Relaxed structures from a DFT study of aniline adsorbed on α-cristobalite SiO2(101) with 4.9 Si-CH3 per nm²

They can include metastable forms and reference structures, such as a clean host or a free molecule. Learned potentials proposed many of the starting structures, and made any amorphous part.

A slab (C14H39NO56Si32), relaxed in r2SCAN+rVV10 with the first 40 atoms held:
142
Lattice="12.8567 0 0 -2.0524 12.6918 0 0 0 30" pbc="T T F"
H 7.08 2.814 5
H 3.353 5.987 5
H -0.375 9.16 5
H 8.755 12.333 5
H 1.73 0.184 5.474
H 10.859 3.357 5.474
H 7.132 6.53 5.474
H 3.405 9.703 5.474
O 5.86 1.102 6.332
O 2.133 4.275 6.332
O 11.262 7.448 6.332
O 7.535 10.621 6.332
Si 6.589 2.542 6.355
Si 2.862 5.715 6.355
Si -0.866 8.888 6.355
Si 8.264 12.061 6.355
Si 2.254 0.294 6.843
O 9.267 0.518 6.773
Si 11.383 3.467 6.843
O 5.539 3.691 6.773
Si 7.656 6.64 6.843
O 1.812 6.864 6.773
Si 3.929 9.813 6.843
O 10.941 10.037 6.773
O 0 2.816 6.898
O 9.129 5.989 6.898
O 5.402 9.162 6.898
O 1.675 12.335 6.898
Si 5.232 0.017 7.345
O 2.383 1.84 7.29
Si 1.505 3.19 7.345
O 11.512 5.013 7.29
Si 10.634 6.363 7.345
O 7.785 8.186 7.29
Si 6.907 9.536 7.345
O 4.058 11.358 7.29
O 7.806 2.577 7.414
O 4.078 5.75 7.414
O 0.351 8.923 7.414
O 9.48 12.096 7.414
Si 9.103 1.719 7.841
Si 5.376 4.894 7.841
Si 1.65 8.065 7.844
Si 10.777 11.239 7.841
O 10.408 2.672 7.865
O 6.682 5.845 7.865
O 2.953 9.02 7.865
O -0.774 12.191 7.865
O 5.28 0.625 8.842
O 1.546 3.804 8.842
O 10.67 6.971 8.844
O 6.949 10.174 8.832
O 8.887 1.122 9.321
O 5.161 4.309 9.326
O 1.458 7.463 9.329
O 10.561 10.639 9.32
Si 4.737 0.356 10.335
Si 1.004 3.53 10.337
Si 10.137 6.705 10.343
O 5.666 8.441 10.292
Si 6.408 9.878 10.323
O 0.245 2.107 10.357
O 9.383 5.278 10.383
O 1.92 11.627 10.368
O 3.709 1.533 10.735
O 10.995 0.591 10.829
Si 9.53 1.268 10.794
O 7.258 3.77 10.845
Si 5.799 4.458 10.8
O -0.022 4.703 10.758
Si 2.087 7.623 10.807
O 9.105 7.87 10.765
O -0.191 10.106 10.829
Si -1.654 10.79 10.793
O 5.364 11.023 10.78
O 3.555 6.953 10.891
O 9.674 2.819 11.235
O 2.226 9.174 11.238
O -1.496 12.343 11.223
Si 12.485 0.981 11.349
O 5.952 6.004 11.257
O 5.944 0.386 11.412
O 2.213 3.553 11.414
Si 8.752 4.152 11.366
O 11.358 6.746 11.408
Si 5.064 7.366 11.351
O 7.615 9.902 11.401
Si 1.295 10.503 11.356
O 8.56 0.508 11.834
Si 3.529 2.7 11.848
O 4.807 3.712 11.838
O 10.229 10.043 11.839
Si -0.192 5.89 11.854
O 1.117 6.86 11.854
Si 8.934 9.064 11.854
Si 5.207 12.231 11.859
C 12.415 1.554 13.101
C 8.672 4.712 13.122
H 3.552 5.257 13.104
C 5.097 8.06 13.061
C 1.212 11.062 13.111
H 11.589 2.257 13.224
H 5.864 8.828 13.162
H 0.369 11.742 13.245
H 7.836 5.401 13.259
H 4.136 8.524 13.296
H 0.473 2.055 13.421
H 9.579 5.222 13.449
H 2.115 11.581 13.435
H 2.586 1.271 13.614
C 3.37 2.026 13.55
H 11.653 4.532 13.643
C -0.38 5.241 13.566
C 8.752 8.428 13.571
C 5.026 11.634 13.591
H 7.929 7.72 13.67
H 4.244 10.883 13.697
H 12.237 0.708 13.769
H 8.508 3.855 13.781
H 5.29 7.295 13.814
H 1.057 10.205 13.77
H 4.31 1.557 13.853
H 0.535 4.731 13.875
H 2.462 6.234 13.906
H 9.671 7.923 13.876
H 5.964 11.193 13.936
N 3.128 5.481 13.992
H 5.499 4.316 14.158
H 3.143 2.822 14.26
H -0.568 6.054 14.271
H 8.576 9.25 14.269
H 4.791 12.471 14.252
C 5.216 4.862 15.052
C 3.988 5.538 15.077
H 7.006 4.373 16.11
C 6.058 4.897 16.154
C 3.634 6.241 16.235
H 2.686 6.768 16.267
C 5.704 5.598 17.301
C 4.484 6.267 17.33
H 6.366 5.625 18.157
H 4.192 6.821 18.214

A slab (C14H39NO56Si32), relaxed in r2SCAN+rVV10 with the first 40 atoms held:
142
Lattice="12.8567 0 0 -2.0524 12.6918 0 0 0 30" pbc="T T F"
H 7.08 2.814 5
H 3.353 5.987 5
H -0.375 9.16 5
H 8.755 12.333 5
H 1.73 0.184 5.474
H 10.859 3.357 5.474
H 7.132 6.53 5.474
H 3.405 9.703 5.474
O 5.86 1.102 6.332
O 2.133 4.275 6.332
O 11.262 7.448 6.332
O 7.535 10.621 6.332
Si 6.589 2.542 6.355
Si 2.862 5.715 6.355
Si -0.866 8.888 6.355
Si 8.264 12.061 6.355
Si 2.254 0.294 6.843
O 9.267 0.518 6.773
Si 11.383 3.467 6.843
O 5.539 3.691 6.773
Si 7.656 6.64 6.843
O 1.812 6.864 6.773
Si 3.929 9.813 6.843
O 10.941 10.037 6.773
O 0 2.816 6.898
O 9.129 5.989 6.898
O 5.402 9.162 6.898
O 1.675 12.335 6.898
Si 5.232 0.017 7.345
O 2.383 1.84 7.29
Si 1.505 3.19 7.345
O 11.512 5.013 7.29
Si 10.634 6.363 7.345
O 7.785 8.186 7.29
Si 6.907 9.536 7.345
O 4.058 11.358 7.29
O 7.806 2.577 7.414
O 4.078 5.75 7.414
O 0.351 8.923 7.414
O 9.48 12.096 7.414
Si 9.105 1.72 7.841
Si 5.375 4.893 7.841
Si 1.648 8.065 7.842
Si 10.777 11.239 7.843
O 10.408 2.674 7.866
O 6.681 5.845 7.865
O 2.953 9.018 7.865
O -0.773 12.189 7.865
O 5.267 0.631 8.841
O 1.548 3.828 8.832
O 10.68 6.969 8.842
O 6.947 10.152 8.841
O 8.914 1.117 9.326
O 5.162 4.294 9.321
O 1.434 7.47 9.323
O 10.559 10.653 9.33
Si 4.732 0.366 10.34
O 0.251 2.108 10.295
Si 1.002 3.54 10.322
Si 10.138 6.718 10.34
Si 6.408 9.886 10.337
O 9.361 5.304 10.389
O 5.658 8.459 10.371
O 1.93 11.629 10.378
O 9.124 7.911 10.73
Si 9.543 1.287 10.801
O 3.698 1.529 10.763
O 7.263 3.765 10.839
Si 5.801 4.449 10.795
O -0.037 4.691 10.771
O 3.543 6.945 10.83
Si 2.077 7.619 10.796
O -0.196 10.12 10.84
Si -1.654 10.809 10.802
O 5.373 11.054 10.752
O 11.008 0.615 10.899
O 9.679 2.837 11.23
O 5.96 6.001 11.225
O 2.22 9.17 11.236
O -1.493 12.359 11.239
O 5.953 0.411 11.403
Si 12.521 1.023 11.352
O 2.207 3.56 11.403
Si 8.748 4.165 11.367
O 11.348 6.745 11.414
Si 5.033 7.331 11.356
O 7.621 9.929 11.41
Si 1.298 10.503 11.361
O 8.571 0.512 11.84
O 4.822 3.705 11.838
O 1.108 6.859 11.837
Si 8.935 9.073 11.848
Si 5.203 12.24 11.849
Si 3.529 2.725 11.852
Si -0.195 5.892 11.858
O 10.221 10.074 11.861
C 12.579 1.7 13.068
C 8.678 4.698 13.132
C 4.959 7.894 13.11
C 1.214 11.076 13.112
H 8.074 12.177 13.119
H 0.492 2.467 13.163
H 4.119 8.579 13.242
H 0.398 11.793 13.223
H 11.623 2.156 13.336
H 7.797 5.319 13.304
H 9.555 5.271 13.435
H 5.864 8.412 13.43
H 2.131 11.562 13.446
C 8.749 8.371 13.538
C 3.358 2.092 13.571
C -0.38 5.281 13.584
H 7.997 7.582 13.558
H 4.223 10.838 13.611
C 5.008 11.592 13.559
H 2.535 1.386 13.677
H 11.693 4.53 13.685
H -0.076 0.929 13.812
H 8.607 3.824 13.784
H 4.8 7.042 13.774
H 1.014 10.232 13.777
H 9.406 11.39 13.759
H 4.279 1.589 13.872
H 0.556 4.836 13.927
H 9.696 7.936 13.866
H 5.94 11.137 13.902
N 8.521 11.832 13.956
H 8.934 1.192 14.296
H 3.186 2.917 14.267
H -0.616 6.112 14.254
H 8.455 9.144 14.25
H 4.755 12.394 14.257
C 9.612 1.031 15.127
C 8.492 12.68 15.052
H 10.1 11.685 16.076
C 9.375 12.492 16.122
C 9.571 1.856 16.241
H 8.844 2.66 16.279
C 11.379 0.635 17.229
C 10.453 1.67 17.301
H 12.075 0.474 18.044
H 10.418 2.319 18.166

A slab (C14H39NO56Si32), relaxed in r2SCAN+rVV10 with the first 40 atoms held:
142
Lattice="12.8567 0 0 -2.0524 12.6918 0 0 0 30" pbc="T T F"
H 7.08 2.814 5
H 3.353 5.987 5
H -0.375 9.16 5
H 8.755 12.333 5
H 1.73 0.184 5.474
H 10.859 3.357 5.474
H 7.132 6.53 5.474
H 3.405 9.703 5.474
O 5.86 1.102 6.332
O 2.133 4.275 6.332
O 11.262 7.448 6.332
O 7.535 10.621 6.332
Si 6.589 2.542 6.355
Si 2.862 5.715 6.355
Si -0.866 8.888 6.355
Si 8.264 12.061 6.355
Si 2.254 0.294 6.843
O 9.267 0.518 6.773
Si 11.383 3.467 6.843
O 5.539 3.691 6.773
Si 7.656 6.64 6.843
O 1.812 6.864 6.773
Si 3.929 9.813 6.843
O 10.941 10.037 6.773
O 0 2.816 6.898
O 9.129 5.989 6.898
O 5.402 9.162 6.898
O 1.675 12.335 6.898
Si 5.232 0.017 7.345
O 2.383 1.84 7.29
Si 1.505 3.19 7.345
O 11.512 5.013 7.29
Si 10.634 6.363 7.345
O 7.785 8.186 7.29
Si 6.907 9.536 7.345
O 4.058 11.358 7.29
O 7.806 2.577 7.414
O 4.078 5.75 7.414
O 0.351 8.923 7.414
O 9.48 12.096 7.414
Si 9.104 1.719 7.844
Si 5.375 4.893 7.841
Si 1.648 8.066 7.841
Si 10.778 11.24 7.841
O 10.407 2.674 7.866
O 6.681 5.845 7.865
O 2.953 9.019 7.865
O -0.773 12.19 7.865
O 5.267 0.625 8.844
O 1.548 3.829 8.832
O 10.682 6.972 8.842
O 6.948 10.151 8.841
O 8.911 1.118 9.329
O 5.158 4.294 9.32
O 1.433 7.471 9.322
O 10.561 10.656 9.327
Si 4.729 0.368 10.343
O 0.253 2.107 10.293
Si 1.002 3.541 10.321
Si 10.135 6.71 10.335
Si 6.401 9.884 10.335
O 9.363 5.294 10.371
O 5.635 8.465 10.359
O 1.917 11.636 10.389
O 9.114 7.895 10.731
Si 9.538 1.286 10.807
O 3.702 1.54 10.756
O 7.258 3.766 10.835
Si 5.797 4.452 10.794
O -0.038 4.692 10.771
O 3.535 6.943 10.838
Si 2.072 7.623 10.797
O -0.203 10.12 10.849
Si -1.66 10.812 10.801
O 5.381 11.064 10.75
O 11.004 0.613 10.895
O 9.679 2.838 11.232
O 5.957 6.006 11.217
O 2.217 9.175 11.233
O -1.505 12.36 11.25
O 5.948 0.408 11.409
Si 12.514 1.028 11.351
O 2.205 3.563 11.404
Si 8.745 4.165 11.358
O 11.34 6.738 11.415
Si 5.027 7.334 11.351
O 7.608 9.904 11.415
Si 1.291 10.505 11.37
O 4.819 3.712 11.841
O 1.098 6.869 11.837
Si 8.928 9.056 11.849
O 10.202 10.074 11.844
O 8.563 0.53 11.855
Si 3.528 2.728 11.852
Si -0.198 5.893 11.858
Si 5.205 12.245 11.852
C 12.553 1.719 13.062
C 8.667 4.718 13.115
C 4.964 7.902 13.105
C 1.206 11.063 13.127
H 8.978 11.59 13.078
H 0.462 2.49 13.159
H 4.135 8.6 13.235
H 11.592 2.179 13.303
H 7.823 5.396 13.253
H 0.371 11.755 13.257
H 9.57 5.239 13.437
H 5.878 8.407 13.421
C 8.773 8.378 13.55
H 2.111 11.571 13.458
C 3.349 2.085 13.567
C -0.376 5.288 13.587
H 7.989 7.624 13.615
H 4.187 10.882 13.63
C 5.014 11.589 13.56
H 2.526 1.377 13.664
H 11.7 4.535 13.691
H -0.105 0.955 13.814
H 8.515 3.859 13.772
H 4.794 7.053 13.771
H 9.713 7.91 13.849
H 1.035 10.207 13.785
H 7.82 12.579 13.765
H 4.269 1.579 13.868
H 0.563 4.848 13.929
H 5.926 11.075 13.869
N 8.496 11.848 13.926
H 3.175 2.903 14.268
H -0.614 6.122 14.252
H 8.547 9.175 14.261
H 10.867 10.733 14.285
H 4.826 12.4 14.268
C 10.521 11.311 15.136
C 9.284 11.965 15.058
H 9.944 0.529 16.111
C 10.9 0.018 16.16
H -0.604 10.903 16.32
C -1.561 11.411 16.283
C 11.683 0.108 17.301
C 10.86 12.154 17.375
H 11.328 0.694 18.142
H -1.388 12.23 18.267

A slab (C14H39NO56Si32), relaxed in r2SCAN+rVV10 with the first 40 atoms held:
142
Lattice="12.8567 0 0 -2.0524 12.6918 0 0 0 30" pbc="T T F"
H 7.08 2.814 5
H 3.353 5.987 5
H -0.375 9.16 5
H 8.755 12.333 5
H 1.73 0.184 5.474
H 10.859 3.357 5.474
H 7.132 6.53 5.474
H 3.405 9.703 5.474
O 5.86 1.102 6.332
O 2.133 4.275 6.332
O 11.262 7.448 6.332
O 7.535 10.621 6.332
Si 6.589 2.542 6.355
Si 2.862 5.715 6.355
Si -0.866 8.888 6.355
Si 8.264 12.061 6.355
Si 2.254 0.294 6.843
O 9.267 0.518 6.773
Si 11.383 3.467 6.843
O 5.539 3.691 6.773
Si 7.656 6.64 6.843
O 1.812 6.864 6.773
Si 3.929 9.813 6.843
O 10.941 10.037 6.773
O 0 2.816 6.898
O 9.129 5.989 6.898
O 5.402 9.162 6.898
O 1.675 12.335 6.898
Si 5.232 0.017 7.345
O 2.383 1.84 7.29
Si 1.505 3.19 7.345
O 11.512 5.013 7.29
Si 10.634 6.363 7.345
O 7.785 8.186 7.29
Si 6.907 9.536 7.345
O 4.058 11.358 7.29
O 7.806 2.577 7.414
O 4.078 5.75 7.414
O 0.351 8.923 7.414
O 9.48 12.096 7.414
Si 9.105 1.719 7.847
Si 5.375 4.893 7.841
Si 1.648 8.066 7.84
Si 10.777 11.24 7.84
O 10.407 2.675 7.864
O 6.68 5.846 7.865
O 2.954 9.018 7.865
O -0.773 12.189 7.865
O 5.269 0.632 8.84
O 1.548 3.829 8.832
O 10.672 6.974 8.842
O 6.952 10.148 8.841
O 8.921 1.123 9.336
O 5.161 4.293 9.32
O 1.431 7.47 9.321
O 10.561 10.649 9.326
Si 4.725 0.38 10.337
O 0.239 2.121 10.299
Si 0.996 3.548 10.321
Si 10.131 6.724 10.34
Si 6.403 9.903 10.336
O 9.356 5.31 10.388
O 5.643 8.483 10.393
O 1.914 11.647 10.377
O 3.697 1.553 10.744
O 9.114 7.913 10.741
O 5.381 11.088 10.724
Si 9.537 1.292 10.821
O 7.258 3.77 10.844
Si 5.798 4.457 10.794
O -0.035 4.711 10.76
O 3.538 6.948 10.829
Si 2.075 7.629 10.791
O -0.194 10.125 10.847
Si -1.649 10.82 10.792
O 11.003 0.621 10.919
O 9.679 2.848 11.238
O 5.961 6.013 11.21
O 2.227 9.183 11.219
O -1.494 12.369 11.225
O 5.938 0.42 11.408
Si 12.518 1.031 11.359
O 2.199 3.571 11.405
Si 8.744 4.171 11.369
O 11.342 6.755 11.414
Si 5.026 7.335 11.359
O 7.617 9.946 11.41
Si 1.302 10.513 11.361
Si 3.524 2.736 11.847
O 4.813 3.724 11.841
O 1.101 6.882 11.838
Si 8.928 9.089 11.843
Si 5.198 12.255 11.841
O 8.547 0.542 11.857
Si -0.197 5.906 11.852
O 10.227 10.077 11.851
C -0.255 1.698 13.078
C 8.667 4.725 13.127
C 4.945 7.863 13.125
C 1.238 11.064 13.121
H 0.491 2.49 13.152
H 7.823 5.403 13.267
H 4.086 8.519 13.277
H 0.36 11.69 13.293
H 11.639 2.114 13.379
H 9.571 5.246 13.445
H 2.119 11.634 13.416
H 5.835 8.4 13.453
H 4.188 10.778 13.506
C 4.969 11.538 13.52
H 8.652 11.991 13.498
H 2.554 1.346 13.644
C 3.354 2.08 13.557
C -0.378 5.287 13.575
H 7.958 7.677 13.605
C 8.743 8.431 13.552
H 11.708 4.521 13.665
H 0.005 0.92 13.796
H 8.521 3.866 13.786
H 4.816 6.99 13.77
H 1.161 10.197 13.782
H 10.645 10.642 13.805
H 4.289 1.601 13.859
H 0.564 4.855 13.919
H 9.675 7.962 13.879
H 5.892 11.069 13.868
H -0.632 6.109 14.248
H 3.151 2.889 14.263
H 8.498 9.229 14.258
H 4.688 12.298 14.251
H 8.947 0.637 14.552
C 8.682 12.17 14.57
N 10.822 11.049 14.714
C 9.741 0.237 15.171
H -1.465 10.469 15.308
C 9.754 11.681 15.329
C 9.765 0.494 16.537
C 9.766 11.928 16.707
H 8.986 1.086 17
H 10.587 11.55 17.307
C 8.755 12.668 17.299
H 10.839 0.157 18.367
